Relaxed structures: Fm-3m CaO(100) on Pnma NaMgF3(010)

5 cells of CaO(100) on 2 of NaMgF3(010), with [031] along [101]; the film is strained by +1.6% and −1.7% in the plane and +0.3% along its normal. The learned potential PET-MAD placed the film on the substrate, for up to three pairs of terminations. DFT then relaxed up to 6 Å on each side of the interface, with the rest of the substrate held and the rest of the film rigid, and the same atoms of each slab alone.

The interface (40 Ca, 60 F, 20 Mg, 20 Na and 40 O atoms), relaxed in r2SCAN+rVV10:
180
Lattice="5.2688 5.4421 0 -5.2688 5.4421 0 0 0 50.4" pbc="T T F"
F -2.225 2.548 7.1
F -0.412 5.267 7.101
F 4.857 5.267 7.101
F -2.225 7.99 7.1
Na -0.069 3.05 7.272
Na -2.566 5.772 7.276
Na 2.703 5.772 7.276
Na -0.069 8.492 7.272
F 1.023 1.641 8.645
F -3.661 4.364 8.646
F 1.608 4.364 8.646
F 1.023 7.083 8.645
Mg 2.622 2.728 8.999
Mg -5.259 5.448 9
Mg 0.01 5.448 9
Mg 2.622 8.17 8.999
F -1.033 3.808 9.38
F -1.603 6.529 9.378
F 3.666 6.529 9.378
F -1.033 9.25 9.38
Na -0.081 2.422 10.928
F 2.134 2.887 10.91
Na -2.557 5.144 10.926
Na 2.712 5.144 10.926
F -4.771 5.611 10.91
F 0.498 5.611 10.91
Na -0.081 7.864 10.928
F 2.134 8.329 10.91
F -1.048 3.822 12.433
F -1.586 6.543 12.433
F 3.683 6.543 12.433
F -1.048 9.264 12.433
Mg 0 0 12.814
Mg -2.634 2.721 12.814
Mg 2.634 2.721 12.814
Mg 0 5.442 12.814
F 1.048 1.62 13.194
F -3.683 4.341 13.194
F 1.586 4.341 13.194
F 1.048 7.062 13.194
F -2.125 2.548 14.702
Na 0.074 3.017 14.702
F -0.509 5.269 14.702
F 4.76 5.269 14.702
Na -2.709 5.738 14.702
Na 2.56 5.738 14.702
F -2.125 7.99 14.702
Na 0.074 8.459 14.702
F 1.048 1.62 16.209
F -3.683 4.341 16.209
F 1.586 4.341 16.209
F 1.048 7.062 16.209
Mg 0 0 16.59
Mg -2.634 2.721 16.59
Mg 2.634 2.721 16.59
Mg 0 5.442 16.59
F -1.048 3.822 16.971
F -1.586 6.543 16.971
F 3.683 6.543 16.971
F -1.048 9.264 16.971
Na -0.074 2.425 18.478
F 2.125 2.894 18.478
Na -2.56 5.146 18.478
Na 2.708 5.146 18.478
F -4.76 5.615 18.478
F 0.509 5.615 18.478
Na -0.074 7.867 18.478
F 2.125 8.336 18.478
F -1.047 3.874 19.965
F 3.643 6.562 19.997
F -1.57 6.501 20.114
F -1.017 9.195 20.082
Mg -2.629 2.783 20.356
Mg 0.09 5.413 20.371
Mg 5.234 5.461 20.392
Mg -2.675 8.119 20.405
F 0.921 1.697 20.72
F -3.69 4.408 20.721
F 1.735 4.4 20.665
F 1.059 7.11 20.741
Na -2.399 5.461 22.25
Na 2.477 5.924 22.191
Na -0.052 8.434 22.224
F -2.134 2.802 22.251
F -0.056 5.194 22.32
F 4.6 5.339 22.277
F -2.397 7.798 22.357
Na 0.138 2.832 22.573
F -3.9 4.439 23.661
F 1.121 7.19 23.774
Mg -2.694 3.053 24.159
Mg 4.883 5.297 24.21
F 1.763 4.081 24.271
Mg 0.362 5.486 24.263
F -1.437 6.19 24.336
Mg -2.536 7.731 24.337
F -0.957 8.88 24.326
F 0.961 1.379 24.355
F -0.914 3.841 24.434
F 3.503 6.687 24.391
O -3.169 3.626 26.369
O 0.821 5.945 26.396
Ca -0.074 8.205 26.384
Ca -1.224 4.827 26.539
O 4.332 5.024 26.542
O -2.288 7.364 26.536
Ca 1.955 3.953 26.641
Ca -4.252 6.216 26.643
Ca 3.192 7.045 26.633
O -0.067 2.781 26.859
Ca -3.249 3.837 28.924
Ca 4.178 4.944 28.942
O -1.179 4.981 28.933
Ca 0.936 6.055 28.934
Ca -2.173 7.172 28.931
O -0.065 8.214 28.91
Ca -0.083 2.799 29.031
O 2.045 3.929 28.978
O -4.249 6.026 28.969
O 3.055 7.099 28.966
O -0.078 2.785 31.342
O -3.239 3.873 31.342
Ca 2.029 3.873 31.342
Ca -1.132 4.962 31.342
O 4.137 4.962 31.342
Ca -4.293 6.05 31.342
O 0.976 6.05 31.342
O -2.186 7.138 31.342
Ca 3.083 7.138 31.342
Ca -0.078 8.227 31.342
Ca -0.078 2.785 33.745
Ca -3.239 3.873 33.745
O 2.029 3.873 33.745
O -1.132 4.962 33.745
Ca 4.137 4.962 33.745
O -4.293 6.05 33.745
Ca 0.976 6.05 33.745
Ca -2.186 7.138 33.745
O 3.083 7.138 33.745
O -0.078 8.227 33.745
O -0.078 2.785 36.148
O -3.239 3.873 36.148
Ca 2.029 3.873 36.148
Ca -1.132 4.962 36.148
O 4.137 4.962 36.148
Ca -4.293 6.05 36.148
O 0.976 6.05 36.148
O -2.186 7.138 36.148
Ca 3.083 7.138 36.148
Ca -0.078 8.227 36.148
Ca -0.078 2.785 38.552
Ca -3.239 3.873 38.552
O 2.029 3.873 38.552
O -1.132 4.962 38.552
Ca 4.137 4.962 38.552
O -4.293 6.05 38.552
Ca 0.976 6.05 38.552
Ca -2.186 7.138 38.552
O 3.083 7.138 38.552
O -0.078 8.227 38.552
O -0.079 2.785 40.933
O -3.241 3.874 40.933
Ca 2.029 3.874 40.944
Ca -1.132 4.962 40.944
O 4.136 4.962 40.933
Ca -4.293 6.05 40.944
O 0.974 6.05 40.933
O -2.187 7.139 40.933
Ca 3.083 7.139 40.944
Ca -0.078 8.227 40.944
Ca -0.079 2.784 43.311
Ca -3.24 3.873 43.311
O 2.028 3.871 43.278
O -1.133 4.96 43.278
Ca 4.136 4.961 43.311
O -4.294 6.048 43.278
Ca 0.975 6.05 43.311
Ca -2.186 7.138 43.311
O 3.082 7.137 43.278
O -0.079 8.225 43.278

The strained slab of Fm-3m CaO(100) alone (40 Ca and 40 O atoms), relaxed in r2SCAN+rVV10:
80
Lattice="5.2688 5.4421 0 -5.2688 5.4421 0 0 0 30.24" pbc="T T F"
O -0.075 2.788 6.789
O -3.237 3.877 6.789
Ca 2.032 3.877 6.768
Ca -1.129 4.966 6.768
O 4.139 4.965 6.789
Ca -4.29 6.054 6.768
O 0.978 6.053 6.789
O -2.183 7.142 6.789
Ca 3.086 7.142 6.768
Ca -0.075 8.231 6.768
Ca -0.075 2.789 9.129
Ca -3.237 3.877 9.128
O 2.032 3.877 9.119
O -1.129 4.965 9.119
Ca 4.14 4.965 9.128
O -4.29 6.054 9.119
Ca 0.978 6.054 9.128
Ca -2.183 7.142 9.128
O 3.086 7.142 9.119
O -0.075 8.231 9.119
O -0.075 2.789 11.516
O -3.236 3.877 11.516
Ca 2.033 3.877 11.516
Ca -1.129 4.966 11.516
O 4.14 4.966 11.516
Ca -4.29 6.054 11.516
O 0.979 6.054 11.516
O -2.183 7.142 11.516
Ca 3.086 7.143 11.516
Ca -0.075 8.231 11.516
Ca -0.075 2.789 13.92
Ca -3.236 3.877 13.92
O 2.033 3.877 13.92
O -1.129 4.966 13.92
Ca 4.14 4.966 13.92
O -4.29 6.054 13.92
Ca 0.979 6.054 13.92
Ca -2.183 7.142 13.92
O 3.086 7.143 13.92
O -0.075 8.231 13.92
O -0.075 2.789 16.323
O -3.236 3.877 16.323
Ca 2.033 3.877 16.323
Ca -1.129 4.966 16.323
O 4.14 4.966 16.323
Ca -4.29 6.054 16.323
O 0.979 6.054 16.323
O -2.183 7.142 16.323
Ca 3.086 7.143 16.323
Ca -0.075 8.231 16.323
Ca -0.075 2.789 18.726
Ca -3.236 3.877 18.726
O 2.033 3.877 18.726
O -1.129 4.966 18.726
Ca 4.14 4.966 18.726
O -4.29 6.054 18.726
Ca 0.979 6.054 18.726
Ca -2.183 7.142 18.726
O 3.086 7.143 18.726
O -0.075 8.231 18.726
O -0.076 2.789 21.107
O -3.237 3.878 21.107
Ca 2.032 3.878 21.118
Ca -1.129 4.966 21.118
O 4.139 4.966 21.107
Ca -4.29 6.055 21.118
O 0.978 6.055 21.107
O -2.184 7.143 21.107
Ca 3.086 7.143 21.118
Ca -0.075 8.232 21.118
Ca -0.076 2.788 23.485
Ca -3.237 3.877 23.485
O 2.032 3.876 23.453
O -1.13 4.964 23.453
Ca 4.139 4.965 23.485
O -4.291 6.052 23.453
Ca 0.978 6.054 23.485
Ca -2.183 7.142 23.485
O 3.085 7.141 23.453
O -0.076 8.229 23.453

The interface (40 Ca, 60 F, 20 Mg, 20 Na and 40 O atoms), relaxed in r2SCAN+rVV10:
180
Lattice="5.2688 5.4421 0 -5.2688 5.4421 0 0 0 50.4" pbc="T T F"
F -1.118 3.922 6.919
F -1.519 6.639 6.93
F 3.749 6.639 6.93
F -1.118 9.364 6.919
Mg -2.555 2.751 7.387
Mg -0.078 5.469 7.387
Mg 5.191 5.469 7.387
Mg -2.555 8.193 7.387
F 1.153 1.543 7.62
F -3.789 4.262 7.618
F 1.48 4.262 7.618
F 1.152 6.985 7.62
Na 0.112 2.989 9.18
Na -2.743 5.715 9.18
Na 2.526 5.715 9.18
Na 0.112 8.431 9.18
F -2.118 2.574 9.264
F -0.518 5.287 9.263
F 4.751 5.287 9.263
F -2.118 8.016 9.264
F 1.056 1.612 10.745
F -3.691 4.332 10.744
F 1.578 4.332 10.744
F 1.056 7.054 10.745
Mg -2.633 2.719 11.159
Mg -0.001 5.439 11.159
Mg -2.633 8.161 11.159
Mg -0.001 10.881 11.159
F -1.58 6.55 11.545
F 3.689 6.55 11.545
F -1.055 3.83 11.551
F -1.055 9.272 11.551
Na -0.074 2.425 13.055
F 2.125 2.894 13.055
Na -2.56 5.146 13.055
Na 2.708 5.146 13.055
F -4.76 5.615 13.055
F 0.509 5.615 13.055
Na -0.074 7.867 13.055
F 2.125 8.336 13.055
F -1.048 3.822 14.562
F -1.586 6.543 14.562
F 3.683 6.543 14.562
F -1.048 9.264 14.562
Mg 0 0 14.943
Mg -2.634 2.721 14.943
Mg 2.634 2.721 14.943
Mg 0 5.442 14.943
F 1.048 1.62 15.323
F -3.683 4.341 15.323
F 1.586 4.341 15.323
F 1.048 7.062 15.323
F -2.125 2.548 16.831
Na 0.074 3.017 16.831
F -0.509 5.269 16.831
F 4.76 5.269 16.831
Na -2.709 5.738 16.831
Na 2.56 5.738 16.831
F -2.125 7.99 16.831
Na 0.074 8.459 16.831
F 1.048 1.62 18.338
F -3.683 4.341 18.338
F 1.586 4.341 18.338
F 1.048 7.062 18.338
Mg 0 0 18.719
Mg -2.634 2.721 18.719
Mg 2.634 2.721 18.719
Mg 0 5.442 18.719
F -1.048 3.822 19.1
F -1.586 6.543 19.1
F 3.683 6.543 19.1
F -1.048 9.264 19.1
Na -0.027 2.49 20.602
F 2.169 2.962 20.633
Na -2.506 5.092 20.622
Na 2.662 5.204 20.604
F -4.688 5.681 20.591
F 2.09 8.275 20.598
F 0.41 5.511 20.664
Na -0.134 7.813 20.662
F -1.03 9.399 22.115
F -1.105 3.694 22.158
F -1.697 6.536 22.174
F 3.711 6.517 22.172
Mg 2.691 2.831 22.531
Mg -5.152 5.514 22.458
Mg 2.521 8.037 22.49
Mg -0.141 5.378 22.65
F 0.801 7.112 22.75
F -3.605 4.362 22.849
F 1.072 1.77 22.882
F 1.538 4.387 23.036
Na -0.485 2.707 24.334
Na -2.829 6.158 24.347
F -0.072 0.104 24.439
F -0.968 4.954 24.437
Na 3.039 5.189 24.416
F 2.661 7.55 24.434
F -1.804 8.253 24.391
Na 0.525 8.673 24.406
Ca -1.853 4.744 26.743
O 1.156 9.109 26.731
Ca 0.142 0.386 26.771
O -0.81 2.616 26.786
O 3.258 4.817 26.784
O -3.023 6.859 26.757
Ca 2.253 7.02 26.769
Ca -0.99 7.994 26.777
Ca 1.224 3.732 26.859
O 0.197 5.909 26.906
O -1.949 4.761 29.13
Ca -3.012 6.92 29.144
O -0.927 8.05 29.135
Ca 1.202 9.128 29.128
O 0.152 0.41 29.152
Ca -0.892 2.596 29.155
O 1.222 3.679 29.151
Ca 3.315 4.792 29.155
Ca 0.159 5.886 29.17
O 2.276 6.981 29.155
Ca 0.155 0.422 31.538
O -0.899 2.599 31.538
Ca 1.208 3.687 31.538
Ca -1.953 4.776 31.538
O 3.316 4.776 31.538
O 0.155 5.864 31.538
O -3.007 6.953 31.538
Ca 2.262 6.953 31.538
Ca -0.899 8.041 31.538
O 1.208 9.13 31.538
O 0.155 0.422 33.942
Ca -0.899 2.599 33.942
O 1.208 3.687 33.942
O -1.953 4.776 33.942
Ca 3.316 4.776 33.942
Ca 0.155 5.864 33.942
Ca -3.007 6.953 33.942
O 2.262 6.953 33.942
O -0.899 8.041 33.942
Ca 1.208 9.13 33.942
Ca 0.155 0.422 36.345
O -0.899 2.599 36.345
Ca 1.208 3.687 36.345
Ca -1.953 4.776 36.345
O 3.316 4.776 36.345
O 0.155 5.864 36.345
O -3.007 6.953 36.345
Ca 2.262 6.953 36.345
Ca -0.899 8.041 36.345
O 1.208 9.13 36.345
O 0.155 0.422 38.748
Ca -0.899 2.599 38.748
O 1.208 3.687 38.748
O -1.953 4.776 38.748
Ca 3.316 4.776 38.748
Ca 0.155 5.864 38.748
Ca -3.007 6.953 38.748
O 2.262 6.953 38.748
O -0.899 8.041 38.748
Ca 1.208 9.13 38.748
Ca 0.154 0.423 41.14
O -0.9 2.599 41.129
Ca 1.208 3.688 41.14
Ca -1.953 4.776 41.14
O 3.315 4.776 41.129
O 0.154 5.865 41.129
O -3.008 6.953 41.129
Ca 2.262 6.953 41.14
Ca -0.899 8.042 41.14
O 1.207 9.13 41.129
O 0.154 0.42 43.475
Ca -0.9 2.599 43.507
O 1.208 3.686 43.475
O -1.954 4.774 43.475
Ca 3.315 4.776 43.507
Ca 0.154 5.864 43.507
Ca -3.007 6.952 43.507
O 2.261 6.951 43.475
O -0.9 8.039 43.475
Ca 1.208 9.129 43.507
